Relaxed structures: In0.5625Ga0.4375As0.875P0.125/In0.25Al0.75As on InP(001)

Each layer is strained to the substrate's lattice, and an alloy is one quasirandom cell.

A superlattice of the two layers (Al17As45Ga9In22P3), relaxed in r2SCAN:
96
Lattice="8.3226 0 0 0 8.3226 0 0 0 34.4888" pbc="T T T"
Ga 4.229 8.31 0.696
In 8.273 8.318 0.682
In 4.253 4.18 0.841
In 8.22 4.185 0.792
As 2.182 0.004 2.049
As 6.156 8.245 2.219
As 2.063 4.151 2.25
P 6.249 4.258 2.41
In 2.103 2.007 3.724
In 6.224 2.07 3.741
In 2.094 6.308 3.704
Ga 6.23 6.265 3.688
As 8.215 6.347 5.141
As 4.272 6.335 5.164
As 0.006 1.975 5.273
As 4.158 1.986 5.323
In 4.191 4.214 6.69
In 8.289 4.198 6.667
Ga 4.203 8.268 6.674
Ga 8.284 8.281 6.65
As 2.07 8.204 7.975
As 6.255 8.307 8.081
As 2.079 4.274 8.187
As 6.239 4.163 8.285
In 2.097 2.02 9.517
Ga 6.236 2.015 9.518
Ga 2.038 6.301 9.533
Ga 6.283 6.296 9.538
P 8.319 6.274 10.809
As 8.215 2.065 10.931
As 4.165 6.362 10.862
As 4.277 1.958 10.989
In 4.227 4.206 12.353
In 8.248 4.254 12.367
In 8.296 8.246 12.402
Ga 4.206 8.271 12.405
As 2.089 4.167 13.82
As 2.187 8.304 13.805
P 6.221 4.289 13.913
As 6.151 8.193 13.908
In 6.21 2.128 15.275
Ga 6.196 6.183 15.338
In 2.122 2.077 15.363
In 2.127 6.232 15.393
As 8.294 2.17 16.825
As 8.201 6.146 16.757
As 4.204 2.085 16.947
As 4.288 6.226 16.897
Al 8.263 4.172 18.22
Al 4.232 8.311 18.248
In 8.246 8.302 18.238
Al 4.214 4.164 18.266
As 2.067 4.182 19.482
As 2.174 8.305 19.557
As 6.249 4.151 19.702
As 6.141 0.009 19.796
In 2.089 2.1 21.068
Al 6.229 2.098 21.126
In 2.092 6.223 21.104
Al 6.228 6.224 21.086
As 8.209 6.244 22.533
As 4.244 2.09 22.579
As 8.237 2.08 22.558
As 4.274 6.232 22.556
Al 4.198 4.175 23.892
Al 8.274 4.176 23.886
Al 4.203 8.308 23.898
Al 8.278 8.309 23.892
As 2.083 4.261 25.153
As 2.076 8.225 25.179
As 6.244 0.002 25.311
As 6.228 4.162 25.285
In 2.095 2.096 26.636
Al 6.229 2.097 26.643
Al 2.092 6.227 26.629
Al 6.23 6.228 26.643
As 8.214 2.184 28.048
As 8.315 6.141 27.96
As 4.17 6.245 28.025
As 4.271 2.08 28.111
Al 4.2 4.179 29.415
Al 4.204 8.308 29.426
In 8.272 8.304 29.444
Al 8.271 4.182 29.454
As 2.094 4.154 30.687
As 2.184 0.015 30.782
As 6.209 4.183 30.879
As 6.128 8.31 30.955
In 2.127 2.113 32.322
Al 6.203 2.096 32.265
In 2.127 6.219 32.28
Al 6.204 6.235 32.289
As 8.223 6.218 33.648
As 8.199 2.12 33.67
As 4.297 2.035 33.81
As 4.269 6.293 33.786
